Relaxed structures: Pm-3m KMgF3(100) on Pnma NaMgF3(101)

4 cells of KMgF3(100) on 1 of NaMgF3(101), with [001] along [010]; the film is strained by −4.1% and −4.4% in the plane and +3.0% along its normal. The learned potential PET-MAD placed the film on the substrate, for up to three pairs of terminations. DFT then relaxed up to 6 Å on each side of the interface, with the rest of the substrate held and the rest of the film rigid, and the same atoms of each slab alone.

The interface (120 F, 20 K, 40 Mg and 20 Na atoms), relaxed in r2SCAN+rVV10:
200
Lattice="7.5526 0 0 0 7.5747 0 0 0 51.2" pbc="T T F"
F 5.662 3.258 6.617
F 0.256 5.093 6.818
F 3.512 5.092 6.823
F 1.887 7.318 6.87
Mg 3.846 3.244 7.205
Mg 7.48 3.244 7.203
Mg 0.026 6.947 7.252
Mg 3.748 6.947 7.251
F 1.887 3.022 7.42
F 5.663 6.737 7.371
F 3.969 1.305 7.483
F 7.354 1.306 7.483
Na 1.889 1.169 8.835
Na 1.89 4.965 8.757
Na 5.664 1.565 9.128
F 4.163 3.595 9.078
F 7.162 3.594 9.076
F 0.372 6.638 9.124
F 3.399 6.644 9.124
Na 5.666 5.337 9.299
F 5.664 7.333 10.492
F 0.399 1.403 10.602
F 3.374 1.404 10.605
F 1.888 3.776 10.711
Mg 3.781 3.291 10.993
Mg 7.548 3.29 10.993
Mg 0.005 7.09 11.002
Mg 3.772 7.091 11.002
F 5.665 2.791 11.228
F 4.161 5.189 11.363
F 7.162 5.187 11.361
F 1.888 6.846 11.5
Na 1.888 1.304 12.634
Na 1.888 4.988 12.741
F 0.381 2.985 12.906
F 3.396 2.985 12.906
F 4.157 7.519 12.881
F 7.172 7.519 12.881
Na 5.664 5.516 13.046
Na 5.664 1.626 13.152
F 5.664 3.65 14.3
F 0.381 5.314 14.413
F 3.396 5.314 14.413
F 1.888 0.111 14.541
Mg 0 3.42 14.786
Mg 3.776 3.42 14.786
Mg 0 7.207 14.786
Mg 3.776 7.207 14.786
F 5.664 6.729 15.032
F 4.157 1.526 15.16
F 7.172 1.526 15.16
F 1.888 3.19 15.272
Na 1.888 5.214 16.42
Na 1.888 1.323 16.526
F 4.157 3.854 16.666
F 7.172 3.854 16.666
F 0.381 6.895 16.691
F 3.396 6.895 16.691
Na 5.664 1.851 16.831
Na 5.664 5.536 16.938
F 5.664 7.56 18.085
F 0.381 1.649 18.198
F 3.396 1.649 18.198
F 1.888 4.021 18.326
Mg 0 3.542 18.571
Mg 3.776 3.542 18.571
Mg 0 7.33 18.571
Mg 3.776 7.33 18.571
F 5.664 3.064 18.817
F 4.157 5.435 18.945
F 7.172 5.435 18.945
F 1.888 7.1 19.057
Na 1.889 1.548 20.229
Na 1.893 5.23 20.333
F 4.151 0.18 20.458
F 7.172 0.18 20.456
F 0.374 3.235 20.484
F 3.393 3.245 20.484
Na 5.672 5.767 20.625
Na 5.665 1.874 20.751
F 5.661 3.923 21.911
F 0.388 5.554 22.019
F 3.37 5.559 22.041
F 1.886 0.369 22.15
Mg 0.009 3.656 22.378
Mg 3.764 3.658 22.379
Mg 3.774 7.455 22.37
Mg 7.551 7.451 22.371
F 5.661 6.957 22.621
F 4.184 1.769 22.719
F 7.136 1.765 22.725
F 1.886 3.389 22.876
Na 1.905 5.466 24.136
Na 1.888 1.549 24.231
F 4.1 4.024 24.276
F 7.225 4.025 24.274
F 0.308 7.196 24.288
F 3.466 7.215 24.29
Na 5.655 2.047 24.434
Na 5.665 5.713 24.524
F 5.666 0.282 25.958
F 0.318 1.858 25.993
F 3.461 1.861 25.997
F 1.89 4.114 26.058
Mg 3.782 3.765 26.213
Mg 7.551 3.763 26.211
Mg 0.012 7.518 26.218
Mg 3.768 7.522 26.22
F 5.666 3.381 26.347
F 4.13 5.647 26.374
F 7.2 5.644 26.381
F 1.89 7.296 26.439
K 1.889 1.798 28.246
F 3.854 0.003 28.267
F 7.474 0 28.267
K 5.667 1.831 28.335
F 0.059 3.671 28.262
F 3.718 3.676 28.263
K 1.886 5.605 28.3
K 5.662 5.585 28.381
F 3.784 1.827 30.34
F 7.539 1.826 30.34
Mg 0.009 3.715 30.32
F 1.89 3.704 30.34
Mg 3.771 3.717 30.318
F 5.665 3.729 30.308
F 0.016 5.612 30.306
F 3.755 5.614 30.306
F 1.888 7.518 30.276
Mg 3.778 7.513 30.317
Mg 7.551 7.511 30.318
F 5.665 7.488 30.359
K 1.89 1.826 32.359
K 5.666 1.826 32.359
F 0.002 3.72 32.359
F 3.778 3.72 32.359
K 1.89 5.613 32.359
K 5.666 5.613 32.359
F 0.002 7.507 32.359
F 3.778 7.507 32.359
F 0.002 1.826 34.393
F 3.778 1.826 34.393
Mg 0.002 3.72 34.393
F 1.89 3.72 34.393
Mg 3.778 3.72 34.393
F 5.666 3.72 34.393
F 0.002 5.613 34.393
F 3.778 5.613 34.393
Mg 0.002 7.507 34.393
F 1.89 7.507 34.393
Mg 3.778 7.507 34.393
F 5.666 7.507 34.393
K 1.89 1.826 36.428
K 5.666 1.826 36.428
F 0.002 3.72 36.428
F 3.778 3.72 36.428
K 1.89 5.613 36.428
K 5.666 5.613 36.428
F 0.002 7.507 36.428
F 3.778 7.507 36.428
F 0.002 1.826 38.463
F 3.778 1.826 38.463
Mg 0.002 3.72 38.463
F 1.89 3.72 38.463
Mg 3.778 3.72 38.463
F 5.666 3.72 38.463
F 0.002 5.613 38.463
F 3.778 5.613 38.463
Mg 0.002 7.507 38.463
F 1.89 7.507 38.463
Mg 3.778 7.507 38.463
F 5.666 7.507 38.463
K 1.885 1.821 40.502
K 5.662 1.821 40.502
F 0 3.719 40.502
F 3.776 3.719 40.502
K 1.885 5.608 40.502
K 5.662 5.608 40.502
F 0 7.506 40.502
F 3.776 7.506 40.502
F -0.001 1.826 42.539
F 3.775 1.826 42.539
Mg 0.001 3.72 42.547
F 1.888 3.719 42.542
Mg 3.777 3.72 42.547
F 5.665 3.719 42.542
F -0.001 5.613 42.539
F 3.775 5.613 42.539
Mg 0.001 7.508 42.547
F 1.888 7.507 42.542
Mg 3.777 7.508 42.547
F 5.665 7.507 42.542
K 1.89 1.825 44.553
K 5.666 1.825 44.553
F 0.001 3.72 44.583
F 3.777 3.72 44.583
K 1.89 5.613 44.553
K 5.666 5.613 44.553
F 0.001 7.507 44.583
F 3.777 7.507 44.583

The strained slab of Pm-3m KMgF3(100) alone (60 F, 20 K and 20 Mg atoms), relaxed in r2SCAN+rVV10:
100
Lattice="7.5526 0 0 0 7.5747 0 0 0 32" pbc="T T F"
F 3.79 1.827 6.809
F 7.536 1.827 6.8
F 1.889 3.706 6.789
F 5.664 3.736 6.8
F 0.014 5.615 6.802
F 3.759 5.614 6.806
F 1.889 7.522 6.789
F 5.665 7.492 6.793
Mg 0.002 3.721 6.934
Mg 3.775 3.721 6.935
Mg 0.001 7.509 6.931
Mg 3.776 7.507 6.934
K 5.672 5.614 8.848
K 1.894 1.826 8.853
K 5.666 1.827 8.851
F 0.004 3.719 8.914
F 3.775 3.721 8.916
K 1.892 5.613 8.86
F 0.002 7.509 8.912
F 3.775 7.506 8.914
F 1.89 0.048 10.939
F 3.89 1.827 10.939
F 7.438 1.827 10.94
F 1.89 3.605 10.94
F 5.667 3.835 10.937
F 0.114 5.613 10.937
F 3.661 5.613 10.941
F 5.666 7.392 10.937
Mg 0.002 3.72 10.952
Mg 3.779 3.721 10.953
Mg 0.001 7.508 10.951
Mg 3.778 7.508 10.951
K 1.89 1.826 12.987
K 5.666 1.826 12.987
F 0.002 3.72 12.987
F 3.778 3.72 12.987
K 1.89 5.613 12.987
K 5.666 5.613 12.987
F 0.002 7.507 12.987
F 3.778 7.507 12.987
F 0.002 1.826 15.022
F 3.778 1.826 15.022
Mg 0.002 3.72 15.022
F 1.89 3.72 15.022
Mg 3.778 3.72 15.022
F 5.666 3.72 15.022
F 0.002 5.613 15.022
F 3.778 5.613 15.022
Mg 0.002 7.507 15.022
F 1.89 7.507 15.022
Mg 3.778 7.507 15.022
F 5.666 7.507 15.022
K 1.89 1.826 17.057
K 5.666 1.826 17.057
F 0.002 3.72 17.057
F 3.778 3.72 17.057
K 1.89 5.613 17.057
K 5.666 5.613 17.057
F 0.002 7.507 17.057
F 3.778 7.507 17.057
F 0.002 1.826 19.092
F 3.778 1.826 19.092
Mg 0.002 3.72 19.092
F 1.89 3.72 19.092
Mg 3.778 3.72 19.092
F 5.666 3.72 19.092
F 0.002 5.613 19.092
F 3.778 5.613 19.092
Mg 0.002 7.507 19.092
F 1.89 7.507 19.092
Mg 3.778 7.507 19.092
F 5.666 7.507 19.092
K 1.885 1.821 21.13
K 5.662 1.821 21.13
F 0 3.719 21.13
F 3.776 3.719 21.13
K 1.885 5.608 21.13
K 5.662 5.608 21.13
F 0 7.506 21.13
F 3.776 7.506 21.13
F -0.001 1.826 23.168
F 3.775 1.826 23.168
Mg 0.001 3.72 23.176
F 1.888 3.719 23.17
Mg 3.777 3.72 23.176
F 5.665 3.719 23.17
F -0.001 5.613 23.168
F 3.775 5.613 23.168
Mg 0.001 7.508 23.176
F 1.888 7.507 23.17
Mg 3.777 7.508 23.176
F 5.665 7.507 23.17
K 1.89 1.825 25.181
K 5.666 1.825 25.181
F 0.001 3.72 25.211
F 3.777 3.72 25.211
K 1.89 5.613 25.181
K 5.666 5.613 25.181
F 0.001 7.507 25.211
F 3.777 7.507 25.211

The interface (120 F, 20 K, 40 Mg and 20 Na atoms), relaxed in r2SCAN+rVV10:
200
Lattice="7.5526 0 0 0 7.5747 0 0 0 51.2" pbc="T T F"
F 4.102 3.557 6.83
F 7.222 3.554 6.829
Na 1.888 5.058 6.763
F 0.35 6.699 6.811
F 3.42 6.702 6.811
Na 1.885 0.769 6.853
Na 5.66 1.81 7.055
Na 5.667 5.249 7.068
F 5.663 7.38 8.182
F 0.371 1.409 8.368
F 3.401 1.411 8.367
F 1.886 3.784 8.546
Mg 0 3.311 8.747
Mg 3.774 3.314 8.747
Mg 3.806 7.085 8.714
Mg 7.52 7.084 8.715
F 5.663 2.838 9.042
F 4.177 5.206 9.103
F 7.143 5.203 9.099
F 1.887 6.854 9.162
Na 1.89 1.303 10.391
Na 1.889 5.007 10.511
F 4.15 7.51 10.619
F 7.173 7.507 10.62
F 0.379 2.99 10.662
F 3.394 2.992 10.662
Na 5.663 5.51 10.803
Na 5.663 1.622 10.926
F 5.664 3.65 12.061
F 0.381 5.314 12.174
F 3.396 5.314 12.174
F 1.888 0.111 12.302
Mg 0 3.42 12.547
Mg 3.776 3.42 12.547
Mg 0 7.207 12.547
Mg 3.776 7.207 12.547
F 5.664 6.729 12.793
F 4.157 1.526 12.921
F 7.172 1.526 12.921
F 1.888 3.19 13.033
Na 1.888 5.214 14.181
Na 1.888 1.323 14.287
F 4.157 3.854 14.427
F 7.172 3.854 14.427
F 0.381 6.895 14.453
F 3.396 6.895 14.453
Na 5.664 1.851 14.592
Na 5.664 5.536 14.699
F 5.664 7.56 15.847
F 0.381 1.649 15.959
F 3.396 1.649 15.959
F 1.888 4.021 16.087
Mg 0 3.542 16.332
Mg 3.776 3.542 16.332
Mg 0 7.33 16.332
Mg 3.776 7.33 16.332
F 5.664 3.064 16.578
F 4.157 5.435 16.706
F 7.172 5.435 16.706
F 1.888 7.1 16.819
Na 1.888 1.549 17.966
Na 1.888 5.233 18.073
F 4.157 0.19 18.213
F 7.172 0.19 18.213
F 0.381 3.23 18.238
F 3.396 3.23 18.238
Na 5.664 5.761 18.378
Na 5.664 1.871 18.484
F 5.664 3.918 19.658
F 0.394 5.555 19.772
F 3.379 5.556 19.776
F 1.889 0.369 19.9
Mg 0.01 3.655 20.128
Mg 3.766 3.654 20.131
Mg 0.002 7.453 20.122
Mg 3.777 7.455 20.123
F 5.665 6.956 20.372
F 4.187 1.766 20.483
F 7.139 1.765 20.474
F 1.887 3.389 20.626
Na 1.893 5.463 21.887
Na 1.891 1.549 21.988
F 4.092 4.03 22.025
F 7.224 4.024 22.022
F 0.304 7.202 22.038
F 3.472 7.2 22.041
Na 5.675 2.025 22.187
Na 5.656 5.708 22.267
F 5.663 0.278 23.718
F 0.314 1.856 23.741
F 3.453 1.854 23.747
F 1.886 4.108 23.809
Mg 3.778 3.759 23.963
Mg 7.545 3.761 23.96
Mg 0.01 7.514 23.97
Mg 3.765 7.515 23.974
F 5.662 3.369 24.092
F 4.127 5.64 24.135
F 7.192 5.641 24.129
F 1.887 7.288 24.191
K 1.882 1.795 26.001
F 0.053 3.668 26.011
F 3.717 3.665 26.013
F 3.85 7.574 26.022
F 7.474 7.571 26.02
K 5.665 1.826 26.087
K 1.885 5.601 26.058
K 5.664 5.59 26.138
F 1.887 7.524 28.028
F 3.797 1.82 28.101
F 7.529 1.821 28.097
Mg 0.006 3.711 28.068
F 1.887 3.687 28.09
Mg 3.769 3.71 28.069
F 5.664 3.732 28.057
F 0.026 5.608 28.055
F 3.745 5.607 28.054
Mg 3.777 7.506 28.07
F 5.664 7.474 28.12
Mg 7.552 7.506 28.07
K 1.887 1.819 30.118
K 5.667 1.818 30.12
F 3.781 3.721 30.108
F 7.545 3.72 30.108
K 1.887 5.609 30.112
K 5.667 5.61 30.121
F 0.012 7.497 30.108
F 3.762 7.494 30.109
F 0 1.822 32.148
F 3.776 1.822 32.148
Mg 0 3.716 32.148
F 1.888 3.716 32.148
Mg 3.776 3.716 32.148
F 5.664 3.716 32.148
F 0 5.609 32.148
F 3.776 5.609 32.148
Mg 0 7.503 32.148
F 1.888 7.503 32.148
Mg 3.776 7.503 32.148
F 5.664 7.503 32.148
K 1.888 1.822 34.183
K 5.664 1.822 34.183
F 0 3.716 34.183
F 3.776 3.716 34.183
K 1.888 5.609 34.183
K 5.664 5.609 34.183
F 0 7.503 34.183
F 3.776 7.503 34.183
F 0 1.822 36.218
F 3.776 1.822 36.218
Mg 0 3.716 36.218
F 1.888 3.716 36.218
Mg 3.776 3.716 36.218
F 5.664 3.716 36.218
F 0 5.609 36.218
F 3.776 5.609 36.218
Mg 0 7.503 36.218
F 1.888 7.503 36.218
Mg 3.776 7.503 36.218
F 5.664 7.503 36.218
K 1.888 1.822 38.253
K 5.664 1.822 38.253
F 0 3.716 38.253
F 3.776 3.716 38.253
K 1.888 5.609 38.253
K 5.664 5.609 38.253
F 0 7.503 38.253
F 3.776 7.503 38.253
F 3.773 1.824 40.295
F 7.55 1.824 40.295
Mg 0.001 3.718 40.285
F 1.888 3.717 40.298
Mg 3.777 3.718 40.285
F 5.664 3.717 40.298
F 3.773 5.611 40.295
F 7.55 5.611 40.295
Mg 0.001 7.505 40.285
F 1.888 7.504 40.298
Mg 3.777 7.505 40.285
F 5.664 7.504 40.298
F 3.775 3.716 42.319
F 7.551 3.716 42.319
F 3.775 7.503 42.319
F 7.551 7.503 42.319
K 1.888 1.822 42.372
K 5.664 1.822 42.372
K 1.888 5.609 42.372
K 5.664 5.609 42.372
Mg 3.773 3.716 44.295
Mg 7.549 3.716 44.295
Mg 3.773 7.504 44.295
Mg 7.549 7.504 44.295
F 3.771 1.823 44.42
F 7.548 1.823 44.42
F 1.885 3.715 44.437
F 5.661 3.715 44.437
F 3.771 5.61 44.42
F 7.548 5.61 44.42
F 1.885 7.502 44.437
F 5.661 7.502 44.437

The strained slab of Pm-3m KMgF3(100) alone (60 F, 20 K and 20 Mg atoms), relaxed in r2SCAN+rVV10:
100
Lattice="7.5526 0 0 0 7.5747 0 0 0 32" pbc="T T F"
K 1.886 1.823 6.829
K 5.662 1.819 6.828
F 3.775 3.715 6.799
F 7.551 3.715 6.798
K 1.888 5.609 6.828
K 5.664 5.609 6.83
F 3.775 7.503 6.799
F 7.551 7.503 6.799
F 1.887 0.012 8.84
F 3.858 1.822 8.839
F 7.468 1.822 8.839
F 1.887 3.631 8.839
Mg 3.775 3.716 8.823
Mg 7.551 3.715 8.823
F 5.663 3.8 8.84
F 0.082 5.609 8.838
F 3.691 5.609 8.838
F 5.663 7.419 8.839
Mg 3.775 7.503 8.824
Mg 7.551 7.503 8.824
K 1.887 1.822 10.883
K 5.663 1.822 10.883
F -0.001 3.716 10.875
F 3.775 3.716 10.875
K 1.888 5.609 10.883
K 5.664 5.609 10.883
F -0.001 7.503 10.875
F 3.776 7.503 10.875
F 0 1.822 12.917
F 3.776 1.822 12.917
Mg 0 3.716 12.917
F 1.888 3.716 12.917
Mg 3.776 3.716 12.917
F 5.664 3.716 12.917
F 0 5.609 12.917
F 3.776 5.609 12.917
Mg 0 7.503 12.917
F 1.888 7.503 12.917
Mg 3.776 7.503 12.917
F 5.664 7.503 12.917
K 1.888 1.822 14.952
K 5.664 1.822 14.952
F 0 3.716 14.952
F 3.776 3.716 14.952
K 1.888 5.609 14.952
K 5.664 5.609 14.952
F 0 7.503 14.952
F 3.776 7.503 14.952
F 0 1.822 16.986
F 3.776 1.822 16.986
Mg 0 3.716 16.986
F 1.888 3.716 16.986
Mg 3.776 3.716 16.986
F 5.664 3.716 16.986
F 0 5.609 16.986
F 3.776 5.609 16.986
Mg 0 7.503 16.986
F 1.888 7.503 16.986
Mg 3.776 7.503 16.986
F 5.664 7.503 16.986
K 1.888 1.822 19.021
K 5.664 1.822 19.021
F 0 3.716 19.021
F 3.776 3.716 19.021
K 1.888 5.609 19.021
K 5.664 5.609 19.021
F 0 7.503 19.021
F 3.776 7.503 19.021
F 3.773 1.824 21.063
F 7.55 1.824 21.063
Mg 0.001 3.718 21.054
F 1.888 3.717 21.066
Mg 3.777 3.718 21.054
F 5.664 3.717 21.066
F 3.773 5.611 21.063
F 7.55 5.611 21.063
Mg 0.001 7.505 21.054
F 1.888 7.504 21.066
Mg 3.777 7.505 21.054
F 5.664 7.504 21.066
K 1.888 1.822 23.141
K 5.664 1.822 23.141
F 3.775 3.716 23.087
F 7.551 3.716 23.087
K 1.888 5.609 23.141
K 5.664 5.609 23.141
F 3.775 7.503 23.087
F 7.551 7.503 23.087
Mg 3.773 3.716 25.064
Mg 7.549 3.716 25.064
Mg 3.773 7.504 25.064
Mg 7.549 7.504 25.064
F 3.771 1.823 25.188
F 7.548 1.823 25.188
F 1.885 3.715 25.205
F 5.661 3.715 25.205
F 3.771 5.61 25.188
F 7.548 5.61 25.188
F 1.885 7.502 25.205
F 5.661 7.502 25.205

The interface (120 F, 20 K, 40 Mg and 20 Na atoms), relaxed in r2SCAN+rVV10:
200
Lattice="7.5526 0 0 0 7.5747 0 0 0 51.2" pbc="T T F"
Na 1.885 0.769 6.744
F 4.102 3.557 6.721
F 7.222 3.554 6.721
Na 1.888 5.058 6.655
F 0.35 6.699 6.703
F 3.42 6.702 6.703
Na 5.66 1.81 6.946
Na 5.667 5.249 6.96
F 5.663 7.38 8.073
F 0.371 1.409 8.259
F 3.401 1.411 8.258
F 1.886 3.784 8.438
Mg 0 3.311 8.639
Mg 3.774 3.314 8.638
Mg 3.806 7.085 8.606
Mg 7.52 7.084 8.606
F 5.663 2.838 8.933
F 4.177 5.206 8.995
F 7.143 5.203 8.99
F 1.887 6.854 9.054
Na 1.89 1.303 10.283
Na 1.889 5.007 10.402
F 4.15 7.51 10.511
F 7.173 7.507 10.511
F 0.379 2.99 10.553
F 3.394 2.992 10.553
Na 5.663 5.51 10.694
Na 5.663 1.622 10.817
F 5.664 3.65 11.953
F 0.381 5.314 12.065
F 3.396 5.314 12.065
F 1.888 0.111 12.193
Mg 0 3.42 12.439
Mg 3.776 3.42 12.439
Mg 0 7.207 12.439
Mg 3.776 7.207 12.439
F 5.664 6.729 12.684
F 4.157 1.526 12.812
F 7.172 1.526 12.812
F 1.888 3.19 12.925
Na 1.888 5.214 14.072
Na 1.888 1.323 14.179
F 4.157 3.854 14.319
F 7.172 3.854 14.319
F 0.381 6.895 14.344
F 3.396 6.895 14.344
Na 5.664 1.851 14.484
Na 5.664 5.536 14.59
F 5.664 7.56 15.738
F 0.381 1.649 15.851
F 3.396 1.649 15.851
F 1.888 4.021 15.979
Mg 0 3.542 16.224
Mg 3.776 3.542 16.224
Mg 0 7.33 16.224
Mg 3.776 7.33 16.224
F 5.664 3.064 16.47
F 4.157 5.435 16.598
F 7.172 5.435 16.598
F 1.888 7.1 16.71
Na 1.888 1.549 17.858
Na 1.888 5.233 17.964
F 4.157 0.19 18.104
F 7.172 0.19 18.104
F 0.381 3.23 18.13
F 3.396 3.23 18.13
Na 5.664 5.761 18.269
Na 5.664 1.871 18.376
F 5.665 3.926 19.543
F 0.397 5.556 19.674
F 3.382 5.556 19.672
F 1.889 0.377 19.783
Mg 0.006 3.651 20.019
Mg 3.772 3.651 20.02
Mg 0.001 7.457 20.011
Mg 3.778 7.457 20.012
F 5.666 6.952 20.3
F 4.202 1.766 20.361
F 7.128 1.766 20.359
F 1.889 3.414 20.548
Na 1.888 5.478 21.791
Na 1.89 1.556 21.855
F 4.117 4.013 21.915
F 7.215 4.009 21.915
F 0.339 7.22 21.927
F 3.441 7.215 21.927
Na 5.667 2.018 22.127
Na 5.667 5.671 22.193
F 0.185 1.854 23.428
F 3.598 1.854 23.422
Mg 3.794 3.748 23.844
Mg 7.541 3.749 23.845
F 4.058 5.644 23.912
F 7.277 5.644 23.904
Mg 0.032 7.528 23.851
Mg 3.751 7.528 23.85
F 5.668 0.211 24.028
F 1.891 3.933 24.078
F 5.668 3.449 24.189
F 1.891 7.417 24.233
F 3.791 0.026 25.928
F 7.545 0.002 25.93
F 0.01 3.719 25.922
F 3.773 3.696 25.92
Mg 5.668 3.738 26.219
Mg 1.892 3.768 26.21
Mg 1.892 7.539 26.237
Mg 5.667 7.537 26.212
F 1.88 1.867 26.33
F 5.679 1.849 26.435
F 1.903 5.65 26.425
F 5.657 5.639 26.376
K 0.007 1.858 28.248
K 3.779 1.858 28.241
F 1.893 3.738 28.247
K 0 5.644 28.247
F 5.668 3.76 28.254
K 3.785 5.642 28.258
F 5.668 7.521 28.255
F 1.893 7.557 28.254
F 1.891 1.858 30.303
F 5.67 1.857 30.294
F 3.78 3.749 30.285
F 0.005 3.753 30.284
Mg 1.893 3.75 30.288
Mg 5.669 3.75 30.29
F 1.894 5.645 30.289
F 5.667 5.643 30.306
F 0.005 7.536 30.285
Mg 1.893 7.54 30.292
F 3.78 7.539 30.286
Mg 5.669 7.537 30.288
K 0.005 1.857 32.329
K 3.781 1.857 32.329
F 1.893 3.75 32.329
F 5.669 3.75 32.329
K 0.005 5.644 32.329
K 3.781 5.644 32.329
F 1.893 7.538 32.329
F 5.669 7.538 32.329
F 1.893 1.857 34.364
F 5.669 1.857 34.364
F 0.005 3.75 34.364
Mg 1.893 3.75 34.364
F 3.781 3.75 34.364
Mg 5.669 3.75 34.364
F 1.893 5.644 34.364
F 5.669 5.644 34.364
F 0.005 7.538 34.364
Mg 1.893 7.538 34.364
F 3.781 7.538 34.364
Mg 5.669 7.538 34.364
K 0.005 1.857 36.399
K 3.781 1.857 36.399
F 1.893 3.75 36.399
F 5.669 3.75 36.399
K 0.005 5.644 36.399
K 3.781 5.644 36.399
F 1.893 7.538 36.399
F 5.669 7.538 36.399
F 1.893 1.857 38.434
F 5.669 1.857 38.434
F 0.005 3.75 38.434
Mg 1.893 3.75 38.434
F 3.781 3.75 38.434
Mg 5.669 3.75 38.434
F 1.893 5.644 38.434
F 5.669 5.644 38.434
F 0.005 7.538 38.434
Mg 1.893 7.538 38.434
F 3.781 7.538 38.434
Mg 5.669 7.538 38.434
K 0 1.852 40.472
K 3.776 1.852 40.472
F 1.891 3.75 40.472
F 5.667 3.75 40.472
K 0 5.639 40.472
K 3.776 5.639 40.472
F 1.891 7.537 40.472
F 5.667 7.537 40.472
F 1.89 1.857 42.51
F 5.666 1.857 42.51
F 0.003 3.75 42.512
Mg 1.891 3.751 42.518
F 3.779 3.75 42.512
Mg 5.668 3.751 42.518
F 1.89 5.644 42.51
F 5.666 5.644 42.51
F 0.003 7.538 42.512
Mg 1.891 7.538 42.518
F 3.779 7.538 42.512
Mg 5.668 7.538 42.518
K 0.004 1.856 44.523
K 3.781 1.856 44.523
K 0.004 5.644 44.523
K 3.781 5.644 44.523
F 1.891 3.751 44.553
F 5.668 3.751 44.553
F 1.891 7.538 44.553
F 5.668 7.538 44.553
